Relaxed structures from a DFT study of the ligand transfer F* + AlCl(CH3)2 → Cl* + AlF(CH3)2, which hands Cl to a top Zr atom (originally bonded to 5 F and 3 O) on fluorinated monoclinic ZrO2(-111), with 18.0 F per nm²

They can include metastable forms and reference structures, such as a clean host or a free molecule. Learned potentials proposed many of the starting structures, and made any amorphous part.

A slab (F48O48Zr36), relaxed in r2SCAN+rVV10 with the first 48 atoms held:
132
Lattice="11.9703 0 0 -4.9808 11.1149 0 0 0 27.5" pbc="T T F"
F 9.416 1.998 6.005
F 3.769 5.708 6.004
F -1.879 9.416 6
F 6.556 1.361 6.582
F 0.907 5.067 6.582
F 7.224 8.771 6.582
F 2.499 2.951 6.812
F 8.819 6.657 6.812
F 3.168 10.36 6.813
F -0.054 2.424 6.918
F 6.268 6.127 6.92
F 0.618 9.832 6.919
F 1.662 0.015 7.116
F 7.983 3.722 7.116
F 2.332 7.427 7.116
F 10.669 0.321 7.457
F 5.018 4.027 7.456
F -0.633 7.733 7.457
Zr 9.733 2.516 7.792
Zr 4.082 6.221 7.793
Zr -1.568 9.925 7.79
O 4.276 0.652 7.855
O -1.375 4.358 7.854
O 4.945 8.062 7.856
Zr 6.382 0.217 8.083
Zr 0.73 3.923 8.081
Zr 7.05 7.628 8.082
Zr 3.832 2.529 8.253
Zr -1.818 6.235 8.253
Zr 4.502 9.94 8.254
F 8.421 0.907 8.529
F 2.77 4.612 8.528
F -2.88 8.319 8.529
Zr 0.496 0.382 8.725
Zr 6.815 4.087 8.724
Zr 1.165 7.793 8.724
F 1.828 2.098 8.913
F 8.149 5.802 8.914
F 2.499 9.507 8.915
O 5.924 2.207 8.965
O 0.273 5.912 8.964
O 6.593 9.617 8.966
O -0.662 2.122 9.224
O 5.658 5.827 9.225
O 0.008 9.533 9.225
O 8.57 3.279 9.473
O 2.92 6.984 9.473
O -2.73 10.69 9.473
O 3.851 2.964 10.199
O -1.799 6.67 10.199
O 4.521 10.374 10.2
O 6.656 0.241 10.513
O 1.005 3.946 10.513
O 7.326 7.65 10.514
O 0.224 0.289 10.84
O 6.544 3.994 10.839
O 0.893 7.699 10.839
Zr 5.558 2.02 11.125
Zr -0.093 5.725 11.125
Zr 6.227 9.429 11.126
O 4.253 0.461 11.312
Zr -0.284 2.362 11.337
O -1.398 4.166 11.311
Zr 6.036 6.066 11.338
O 4.922 7.871 11.312
Zr 0.386 9.772 11.338
Zr 8.607 3.54 11.544
Zr 2.956 7.245 11.544
Zr -2.694 10.95 11.544
O 9.721 1.736 11.565
O 4.07 5.441 11.565
O -1.58 9.146 11.565
Zr 2.769 3.883 11.75
Zr 8.419 0.178 11.751
Zr -2.882 7.588 11.751
O 1.779 1.908 12.035
O 8.099 5.612 12.035
O 2.449 9.318 12.036
O 7.32 1.958 12.367
O 1.669 5.663 12.367
O -3.981 9.368 12.368
O 4.477 2.934 12.683
O -1.174 6.639 12.683
O 5.147 10.345 12.684
O -0.255 2.614 13.407
O 6.065 6.319 13.407
O 0.415 10.024 13.407
O 2.669 0.085 13.656
O 8.989 3.788 13.657
O 3.338 7.493 13.657
O 2.4 3.692 13.904
O -3.251 7.397 13.905
O 3.07 11.103 13.906
F 0.181 0.097 13.972
F 6.501 3.802 13.971
F 0.85 7.507 13.971
Zr 1.512 1.816 14.147
Zr 7.831 5.521 14.148
Zr 2.181 9.226 14.147
F 5.554 1.275 14.355
F -0.096 4.98 14.354
F 6.223 8.684 14.354
Zr 4.495 3.364 14.626
Zr -1.156 7.07 14.626
Zr 5.164 10.775 14.627
Zr 7.594 1.972 14.804
Zr 1.944 5.677 14.802
Zr -3.707 9.381 14.804
O 9.701 1.539 15.021
O 4.051 5.244 15.017
O -1.601 8.949 15.018
Zr -1.412 3.383 15.1
Zr 4.906 7.087 15.102
Zr -0.744 10.792 15.1
F 3.302 1.875 15.43
F -2.348 5.579 15.429
F 3.972 9.284 15.43
F 0.346 2.179 15.759
F 6.665 5.884 15.759
F 1.015 9.589 15.759
F 8.394 3.463 15.971
F 2.743 7.166 15.97
F -2.908 10.871 15.97
F 5.839 2.936 16.064
F 0.186 6.642 16.065
F 6.507 10.343 16.065
F 7.426 0.817 16.297
F 1.778 4.524 16.296
F 8.097 8.226 16.297
F 4.56 0.191 16.887
F -1.087 3.903 16.884
F 5.228 7.598 16.889

A slab (AlC2ClF48H6O48Zr36), relaxed in r2SCAN+rVV10 with the first 48 atoms held:
142
Lattice="11.9703 0 0 -4.9808 11.1149 0 0 0 27.5" pbc="T T F"
F 9.416 1.998 6.005
F 3.769 5.708 6.004
F -1.879 9.416 6
F 6.556 1.361 6.582
F 0.907 5.067 6.582
F 7.224 8.771 6.582
F 2.499 2.951 6.812
F 8.819 6.657 6.812
F 3.168 10.36 6.813
F -0.054 2.424 6.918
F 6.268 6.127 6.92
F 0.618 9.832 6.919
F 1.662 0.015 7.116
F 7.983 3.722 7.116
F 2.332 7.427 7.116
F 10.669 0.321 7.457
F 5.018 4.027 7.456
F -0.633 7.733 7.457
Zr 9.733 2.516 7.792
Zr 4.082 6.221 7.793
Zr -1.568 9.925 7.79
O 4.276 0.652 7.855
O -1.375 4.358 7.854
O 4.945 8.062 7.856
Zr 6.382 0.217 8.083
Zr 0.73 3.923 8.081
Zr 7.05 7.628 8.082
Zr 3.832 2.529 8.253
Zr -1.818 6.235 8.253
Zr 4.502 9.94 8.254
F 8.421 0.907 8.529
F 2.77 4.612 8.528
F -2.88 8.319 8.529
Zr 0.496 0.382 8.725
Zr 6.815 4.087 8.724
Zr 1.165 7.793 8.724
F 1.828 2.098 8.913
F 8.149 5.802 8.914
F 2.499 9.507 8.915
O 5.924 2.207 8.965
O 0.273 5.912 8.964
O 6.593 9.617 8.966
O -0.662 2.122 9.224
O 5.658 5.827 9.225
O 0.008 9.533 9.225
O 8.57 3.279 9.473
O 2.92 6.984 9.473
O -2.73 10.69 9.473
O 3.851 2.956 10.204
O -1.792 6.674 10.19
O 4.52 10.373 10.219
O 1.008 3.948 10.518
O 7.32 7.659 10.519
O 6.673 0.254 10.554
O 0.219 0.289 10.845
O 6.549 3.984 10.84
O 0.895 7.702 10.842
Zr -0.084 5.726 11.126
Zr 5.536 2.029 11.15
Zr 6.216 9.439 11.167
O 4.246 0.465 11.306
Zr -0.279 2.366 11.334
O -1.409 4.171 11.291
Zr 6.032 6.068 11.319
O 4.922 7.869 11.32
Zr 0.4 9.785 11.351
Zr 8.622 3.547 11.514
O 4.062 5.442 11.528
Zr 2.953 7.242 11.543
Zr -2.692 10.948 11.542
O 9.717 1.736 11.564
O -1.564 9.15 11.574
Zr -2.868 7.589 11.73
Zr 8.457 0.142 11.793
Zr 2.793 3.881 11.768
O 1.787 1.904 12.023
O 8.097 5.611 12.012
O 2.457 9.308 12.052
O 7.329 1.961 12.421
O 1.664 5.661 12.379
O -3.967 9.371 12.368
O 4.51 2.959 12.709
O -1.185 6.612 12.67
O 5.129 10.308 12.76
O -0.231 2.7 13.377
O 6.026 6.248 13.388
O 0.47 10.133 13.402
O 3.31 7.45 13.637
O 2.633 0.076 13.67
O 8.903 3.763 13.659
F 0.162 0.133 13.941
O 2.392 3.703 13.906
O -3.254 7.381 13.859
F 0.802 7.54 13.94
O 3.062 11.078 13.992
Zr 1.493 1.835 14.114
Zr 7.796 5.541 14.112
Zr 2.181 9.199 14.163
F 6.483 3.772 14.256
F -0.125 4.998 14.361
F 6.283 8.623 14.361
F 5.565 1.402 14.495
Zr 7.724 1.987 14.562
Zr -1.192 7.052 14.623
O 9.757 1.562 14.718
Zr 4.419 3.393 14.74
Zr 1.925 5.725 14.766
Zr -3.616 9.374 14.751
Zr 5.246 10.768 14.79
O -1.502 8.961 14.854
O 3.994 5.308 15.028
Zr -1.402 3.403 15.119
Zr 4.902 7.103 15.099
Zr -0.715 10.832 15.113
F 3.214 1.844 15.427
F -2.387 5.523 15.407
F 4.026 9.189 15.353
F 0.287 2.125 15.735
F 6.697 5.992 15.75
F 1.018 9.627 15.764
F 2.623 7.281 15.916
F 8.497 3.284 15.994
F 6.825 10.21 16
F -2.722 10.747 16.032
F 0.143 6.665 16.063
F -3.588 8.138 16.227
F 7.224 1.041 16.322
F 1.75 4.552 16.258
F 5.321 3.195 16.421
F 4.64 0.274 16.888
F -1.045 3.899 16.899
F 5.128 7.536 16.922
Cl 9.767 0.197 17.383
H 2.205 9.253 18.04
Al 7.628 0.681 18.089
H 8.386 3.054 18.674
C 1.957 10.091 18.695
H 0.873 10.104 18.826
H 6.644 2.886 18.863
C 7.6 2.377 19.017
H 2.398 9.865 19.672
H 7.726 2.246 20.094

A slab (AlC2ClF48H6O48Zr36), relaxed in r2SCAN+rVV10 with the first 48 atoms held:
142
Lattice="11.9703 0 0 -4.9808 11.1149 0 0 0 27.5" pbc="T T F"
F 9.416 1.998 6.005
F 3.769 5.708 6.004
F -1.879 9.416 6
F 6.556 1.361 6.582
F 0.907 5.067 6.582
F 7.224 8.771 6.582
F 2.499 2.951 6.812
F 8.819 6.657 6.812
F 3.168 10.36 6.813
F -0.054 2.424 6.918
F 6.268 6.127 6.92
F 0.618 9.832 6.919
F 1.662 0.015 7.116
F 7.983 3.722 7.116
F 2.332 7.427 7.116
F 10.669 0.321 7.457
F 5.018 4.027 7.456
F -0.633 7.733 7.457
Zr 9.733 2.516 7.792
Zr 4.082 6.221 7.793
Zr -1.568 9.925 7.79
O 4.276 0.652 7.855
O -1.375 4.358 7.854
O 4.945 8.062 7.856
Zr 6.382 0.217 8.083
Zr 0.73 3.923 8.081
Zr 7.05 7.628 8.082
Zr 3.832 2.529 8.253
Zr -1.818 6.235 8.253
Zr 4.502 9.94 8.254
F 8.421 0.907 8.529
F 2.77 4.612 8.528
F -2.88 8.319 8.529
Zr 0.496 0.382 8.725
Zr 6.815 4.087 8.724
Zr 1.165 7.793 8.724
F 1.828 2.098 8.913
F 8.149 5.802 8.914
F 2.499 9.507 8.915
O 5.924 2.207 8.965
O 0.273 5.912 8.964
O 6.593 9.617 8.966
O -0.662 2.122 9.224
O 5.658 5.827 9.225
O 0.008 9.533 9.225
O 8.57 3.279 9.473
O 2.92 6.984 9.473
O -2.73 10.69 9.473
O 3.853 2.955 10.194
O -1.798 6.683 10.193
O 4.52 10.37 10.223
O 6.67 0.243 10.548
O 1.008 3.946 10.496
O 7.318 7.67 10.525
O 0.224 0.286 10.845
O 6.542 3.981 10.837
O 0.894 7.703 10.838
Zr 5.561 2.015 11.13
Zr -0.095 5.727 11.118
O -1.403 4.168 11.246
Zr 6.209 9.445 11.172
O 4.252 0.462 11.317
Zr -0.289 2.364 11.309
Zr 6.035 6.072 11.334
O 4.921 7.873 11.341
Zr 0.397 9.773 11.351
Zr 8.609 3.547 11.52
O 4.066 5.442 11.548
Zr 2.951 7.245 11.544
Zr -2.688 10.944 11.545
O 9.721 1.742 11.555
O -1.577 9.146 11.569
Zr 2.77 3.89 11.731
Zr -2.88 7.58 11.745
Zr 8.449 0.162 11.813
O 1.772 1.913 12.029
O 8.075 5.621 12.009
O 2.46 9.301 12.057
O 7.338 1.952 12.411
O 1.66 5.662 12.357
O -3.971 9.37 12.398
O 4.472 2.955 12.663
O -1.175 6.616 12.676
O 5.143 10.348 12.772
O -0.254 2.686 13.371
O 6.05 6.278 13.412
O 0.435 10.035 13.409
O 9.076 3.907 13.58
O 2.65 0.098 13.662
O 3.31 7.434 13.665
O 2.399 3.714 13.888
O -3.246 7.354 13.891
F 0.154 0.16 13.986
F 6.508 3.782 13.951
F 0.828 7.493 13.972
O 3.044 11.06 13.964
Zr 1.519 1.835 14.119
Zr 7.819 5.517 14.15
Zr 2.178 9.198 14.172
F 5.47 1.298 14.302
F 6.25 8.632 14.344
F -0.087 4.99 14.38
Zr 4.471 3.383 14.613
Zr -1.171 7.054 14.628
Zr 7.523 1.927 14.744
O 9.652 1.607 14.755
Zr 1.96 5.704 14.778
Zr -3.676 9.362 14.773
Zr 5.196 10.809 14.789
O -1.568 8.946 14.922
Zr -1.445 3.399 14.96
O 4.037 5.255 15.055
Zr 4.916 7.09 15.105
Zr -0.74 10.793 15.116
F 3.26 1.904 15.43
F 4.016 9.216 15.394
F -2.305 5.517 15.484
F 0.304 2.218 15.708
F 8.315 3.475 15.837
F 6.67 5.884 15.769
F 0.985 9.554 15.77
F 2.7 7.202 15.971
F 6.747 10.201 16.008
F -2.808 10.811 15.99
F 5.769 2.968 16.06
F 0.14 6.659 16.092
F 7.185 0.828 16.231
F 8.258 8.135 16.245
F 1.731 4.549 16.281
F 4.576 0.221 16.89
F 5.225 7.575 16.903
F -1.396 3.395 17.01
Cl 9.729 0.341 17.438
H 0.932 1.173 18.169
Al 10.585 2.219 18.454
H 1.07 2.815 18.798
C 0.483 1.893 18.857
H 8.246 3.042 19.044
C 9.179 2.899 19.596
H 0.614 1.496 19.867
H 9.448 3.862 20.038
H 8.961 2.217 20.422

A slab (AlC2ClF48H6O48Zr36), relaxed in r2SCAN+rVV10 with the first 48 atoms held:
142
Lattice="11.9703 0 0 -4.9808 11.1149 0 0 0 27.5" pbc="T T F"
F 9.416 1.998 6.005
F 3.769 5.708 6.004
F -1.879 9.416 6
F 6.556 1.361 6.582
F 0.907 5.067 6.582
F 7.224 8.771 6.582
F 2.499 2.951 6.812
F 8.819 6.657 6.812
F 3.168 10.36 6.813
F -0.054 2.424 6.918
F 6.268 6.127 6.92
F 0.618 9.832 6.919
F 1.662 0.015 7.116
F 7.983 3.722 7.116
F 2.332 7.427 7.116
F 10.669 0.321 7.457
F 5.018 4.027 7.456
F -0.633 7.733 7.457
Zr 9.733 2.516 7.792
Zr 4.082 6.221 7.793
Zr -1.568 9.925 7.79
O 4.276 0.652 7.855
O -1.375 4.358 7.854
O 4.945 8.062 7.856
Zr 6.382 0.217 8.083
Zr 0.73 3.923 8.081
Zr 7.05 7.628 8.082
Zr 3.832 2.529 8.253
Zr -1.818 6.235 8.253
Zr 4.502 9.94 8.254
F 8.421 0.907 8.529
F 2.77 4.612 8.528
F -2.88 8.319 8.529
Zr 0.496 0.382 8.725
Zr 6.815 4.087 8.724
Zr 1.165 7.793 8.724
F 1.828 2.098 8.913
F 8.149 5.802 8.914
F 2.499 9.507 8.915
O 5.924 2.207 8.965
O 0.273 5.912 8.964
O 6.593 9.617 8.966
O -0.662 2.122 9.224
O 5.658 5.827 9.225
O 0.008 9.533 9.225
O 8.57 3.279 9.473
O 2.92 6.984 9.473
O -2.73 10.69 9.473
O 3.853 2.954 10.195
O -1.797 6.682 10.193
O 4.52 10.369 10.223
O 6.67 0.243 10.547
O 1.009 3.946 10.497
O 7.318 7.671 10.524
O 0.224 0.286 10.845
O 6.542 3.981 10.836
O 0.894 7.702 10.838
Zr 5.562 2.015 11.13
Zr -0.094 5.726 11.119
O -1.403 4.168 11.249
Zr 6.21 9.445 11.17
O 4.253 0.462 11.32
Zr -0.288 2.364 11.31
Zr 6.034 6.071 11.333
O 4.921 7.873 11.339
Zr 0.397 9.773 11.351
Zr 8.609 3.546 11.521
O 4.064 5.442 11.545
Zr 2.951 7.245 11.545
Zr -2.688 10.945 11.544
O 9.721 1.742 11.553
O -1.577 9.146 11.568
Zr 2.77 3.889 11.732
Zr -2.879 7.581 11.743
Zr 8.448 0.163 11.813
O 1.773 1.912 12.029
O 8.074 5.621 12.007
O 2.46 9.3 12.056
O 7.337 1.953 12.409
O 1.66 5.661 12.359
O -3.972 9.371 12.398
O 4.474 2.955 12.665
O -1.175 6.617 12.677
O 5.143 10.348 12.772
O -0.253 2.685 13.371
O 6.046 6.275 13.41
O 0.433 10.03 13.41
O 9.072 3.909 13.582
O 2.651 0.098 13.662
O 3.312 7.436 13.665
O 2.399 3.712 13.889
O -3.247 7.356 13.887
F 0.155 0.156 13.988
F 6.511 3.778 13.959
F 0.829 7.49 13.975
O 3.041 11.057 13.96
Zr 1.518 1.833 14.121
Zr 7.817 5.521 14.145
Zr 2.176 9.197 14.172
F 5.472 1.292 14.303
F 6.245 8.627 14.339
F -0.09 4.988 14.38
Zr 4.474 3.381 14.616
Zr -1.172 7.051 14.63
O 9.653 1.604 14.741
Zr 7.524 1.921 14.75
Zr 1.958 5.699 14.779
Zr -3.678 9.359 14.772
Zr 5.196 10.807 14.784
O -1.568 8.943 14.926
Zr -1.447 3.397 14.958
O 4.036 5.252 15.055
Zr 4.914 7.089 15.107
Zr -0.742 10.791 15.118
F 3.26 1.903 15.431
F 4.012 9.222 15.401
F -2.313 5.519 15.481
F 0.298 2.206 15.709
F 6.667 5.88 15.767
F 0.982 9.55 15.77
F 8.331 3.454 15.85
F 2.702 7.198 15.971
F 6.743 10.188 16.007
F -2.808 10.806 15.992
F 5.774 2.957 16.061
F 0.14 6.654 16.092
F 7.201 0.814 16.234
F 8.255 8.127 16.242
F 1.73 4.544 16.28
F 4.58 0.225 16.889
F 5.225 7.577 16.903
F -1.368 3.442 17.004
Cl 9.774 0.389 17.444
H 0.982 1.252 18.235
Al 10.61 2.275 18.457
H 1.076 2.929 18.77
C 0.511 1.998 18.881
H 8.269 3.126 19.005
C 9.184 2.953 19.579
H 0.648 1.662 19.913
H 9.46 3.902 20.049
H 8.933 2.257 20.384

A slab (ClF47O48Zr36), relaxed in r2SCAN+rVV10 with the first 48 atoms held:
132
Lattice="11.9703 0 0 -4.9808 11.1149 0 0 0 27.5" pbc="T T F"
F 9.416 1.998 6.005
F 3.769 5.708 6.004
F -1.879 9.416 6
F 6.556 1.361 6.582
F 0.907 5.067 6.582
F 7.224 8.771 6.582
F 2.499 2.951 6.812
F 8.819 6.657 6.812
F 3.168 10.36 6.813
F -0.054 2.424 6.918
F 6.268 6.127 6.92
F 0.618 9.832 6.919
F 1.662 0.015 7.116
F 7.983 3.722 7.116
F 2.332 7.427 7.116
F 10.669 0.321 7.457
F 5.018 4.027 7.456
F -0.633 7.733 7.457
Zr 9.733 2.516 7.792
Zr 4.082 6.221 7.793
Zr -1.568 9.925 7.79
O 4.276 0.652 7.855
O -1.375 4.358 7.854
O 4.945 8.062 7.856
Zr 6.382 0.217 8.083
Zr 0.73 3.923 8.081
Zr 7.05 7.628 8.082
Zr 3.832 2.529 8.253
Zr -1.818 6.235 8.253
Zr 4.502 9.94 8.254
F 8.421 0.907 8.529
F 2.77 4.612 8.528
F -2.88 8.319 8.529
Zr 0.496 0.382 8.725
Zr 6.815 4.087 8.724
Zr 1.165 7.793 8.724
F 1.828 2.098 8.913
F 8.149 5.802 8.914
F 2.499 9.507 8.915
O 5.924 2.207 8.965
O 0.273 5.912 8.964
O 6.593 9.617 8.966
O -0.662 2.122 9.224
O 5.658 5.827 9.225
O 0.008 9.533 9.225
O 8.57 3.279 9.473
O 2.92 6.984 9.473
O -2.73 10.69 9.473
O 3.851 2.939 10.199
O -1.807 6.684 10.196
O 4.513 10.349 10.232
O 1.005 3.944 10.495
O 7.318 7.68 10.532
O 6.674 0.228 10.561
O 0.228 0.287 10.846
O 6.54 3.973 10.838
O 0.889 7.698 10.835
Zr 5.57 2.006 11.13
Zr -0.118 5.734 11.131
O -1.402 4.158 11.241
Zr 6.216 9.441 11.169
O 4.262 0.456 11.34
Zr -0.3 2.363 11.294
Zr 6.035 6.068 11.329
O 4.924 7.871 11.365
Zr 0.398 9.757 11.363
O 9.709 1.734 11.484
Zr 8.611 3.537 11.528
O 4.055 5.433 11.525
Zr 2.948 7.242 11.529
Zr -2.685 10.941 11.55
O -1.588 9.148 11.55
Zr 2.769 3.887 11.716
Zr 8.444 0.157 11.83
Zr -2.874 7.58 11.766
O 1.762 1.929 12.041
O 8.064 5.627 11.989
O 2.454 9.267 12.082
O 7.333 1.942 12.41
O 1.643 5.657 12.353
O -3.975 9.387 12.422
O 4.491 2.957 12.678
O -1.191 6.614 12.691
O 5.166 10.376 12.778
O -0.283 2.642 13.388
O 6.018 6.198 13.403
O 0.385 9.928 13.427
O 9.138 3.99 13.559
O 2.659 0.134 13.653
O 3.303 7.359 13.654
O 2.429 3.73 13.885
O -3.289 7.341 13.915
F 6.544 3.737 13.992
O 2.957 10.974 13.959
F 0.142 0.191 14.131
Zr 1.525 1.853 14.121
Zr 7.824 5.495 14.128
F 0.766 7.418 14.076
Zr 2.134 9.107 14.223
F 5.47 1.216 14.294
O 9.499 1.618 14.294
F 6.244 8.559 14.268
F -0.119 5.019 14.519
Zr 4.499 3.381 14.617
Zr 1.997 5.695 14.698
Zr -1.256 7.02 14.707
Zr 5.105 10.875 14.748
Zr 7.475 1.837 14.758
Zr -3.771 9.341 14.827
Zr 10.505 3.264 14.967
O -1.675 8.944 14.958
O 4.051 5.242 15.101
Zr 4.931 7.078 15.085
Zr -0.798 10.75 15.095
F 3.274 1.925 15.426
F 4.032 9.216 15.379
F -2.378 5.465 15.55
F 0.553 2.727 15.691
F 8.421 3.34 15.837
F 6.677 5.873 15.762
F 0.96 9.605 15.795
F 2.558 7.338 15.873
F 5.828 2.824 16.046
F 6.514 10.071 16.039
F -2.944 10.86 15.968
F 7.56 0.718 16.297
F -0.204 6.86 16.318
F 8.16 8.122 16.294
F 1.75 4.85 16.371
F 4.526 0.236 16.856
Cl 10.453 1.484 16.86
F 5.121 7.47 16.919
